Relaxed crystal structures

CaRuO3 (Pnma), relaxed in PBE:
{"group": "Pnma", "cell": {"a": 5.586, "b": 7.714, "c": 5.386}, "sites": [["Ca", "4c", 0.0593, 0.25, 0.4845], ["Ru", "4a", 0, 0, 0], ["O", "4c", 0.4728, 0.25, 0.5959], ["O", "8d", 0.2022, 0.549, 0.6976]]}

YTiO3 (Pnma), relaxed in PBE:
{"group": "Pnma", "cell": {"a": 5.704, "b": 7.681, "c": 5.33}, "sites": [["Y", "4c", 0.0717, 0.25, 0.4778], ["Ti", "4a", 0, 0, 0], ["O", "4c", 0.4536, 0.25, 0.6219], ["O", "8d", 0.1975, 0.5582, 0.6903]]}

YMnO3 (Pnma), relaxed in PBE:
{"group": "Pnma", "cell": {"a": 5.918, "b": 7.35, "c": 5.283}, "sites": [["Y", "4c", 0.0875, 0.25, 0.4816], ["Mn", "4a", 0, 0, 0], ["O", "4c", 0.4623, 0.25, 0.6136], ["O", "8d", 0.1688, 0.5538, 0.7011]]}

BiMnO3 (Pnma), relaxed in PBE:
{"group": "Pnma", "cell": {"a": 6.057, "b": 7.52, "c": 5.478}, "sites": [["Bi", "4c", 0.0748, 0.25, 0.4892], ["Mn", "4a", 0, 0, 0], ["O", "4c", 0.4734, 0.25, 0.5957], ["O", "8d", 0.172, 0.5439, 0.7102]]}

LaMnO3 (Pnma), relaxed in PBE:
{"group": "Pnma", "cell": {"a": 5.601, "b": 7.88, "c": 5.555}, "sites": [["La", "4c", 0.036, 0.25, 0.4924], ["Mn", "4a", 0, 0, 0], ["O", "4c", 0.485, 0.25, 0.5743], ["O", "8d", 0.2149, 0.5399, 0.718]]}

CdMnO3 (Pnma), relaxed in PBE:
{"group": "Pnma", "cell": {"a": 5.309, "b": 7.521, "c": 5.259}, "sites": [["Cd", "4c", 0.0382, 0.25, 0.4913], ["Mn", "4a", 0, 0, 0], ["O", "4c", 0.4746, 0.25, 0.5888], ["O", "8d", 0.2078, 0.5456, 0.7055]]}

ZnMnO3 (Pnma), relaxed in PBE:
{"group": "Pnma", "cell": {"a": 5.102, "b": 7.352, "c": 5.033}, "sites": [["Zn", "4c", 0.0423, 0.25, 0.4963], ["Mn", "4a", 0, 0, 0], ["O", "4c", 0.4407, 0.25, 0.6149], ["O", "8d", 0.1883, 0.5606, 0.6842]]}

YVO3 (Pnma), relaxed in PBE:
{"group": "Pnma", "cell": {"a": 5.629, "b": 7.637, "c": 5.273}, "sites": [["Y", "4c", 0.0687, 0.25, 0.481], ["V", "4a", 0, 0, 0], ["O", "4c", 0.4576, 0.25, 0.6123], ["O", "8d", 0.1968, 0.5566, 0.6928]]}

ScVO3 (Pnma), relaxed in PBE:
{"group": "Pnma", "cell": {"a": 5.421, "b": 7.549, "c": 5.053}, "sites": [["Sc", "4c", 0.0701, 0.25, 0.4762], ["V", "4a", 0, 0, 0], ["O", "4c", 0.4349, 0.25, 0.6419], ["O", "8d", 0.1909, 0.5711, 0.685]]}

NaFeO3 (Pnma), relaxed in PBE:
{"group": "Pnma", "cell": {"a": 5.172, "b": 7.321, "c": 5.166}, "sites": [["Na", "4c", 0.0351, 0.25, 0.4944], ["Fe", "4a", 0, 0, 0], ["O", "4c", 0.4908, 0.25, 0.5676], ["O", "8d", 0.2058, 0.5325, 0.7039]]}

SrFeO3 (Pm-3m), relaxed in PBE:
{"group": "Pm-3m", "cell": {"a": 3.841}, "sites": [["Sr", "1a", 0, 0, 0], ["Fe", "1b", 0.5, 0.5, 0.5], ["O", "3c", 0, 0.5, 0.5]]}
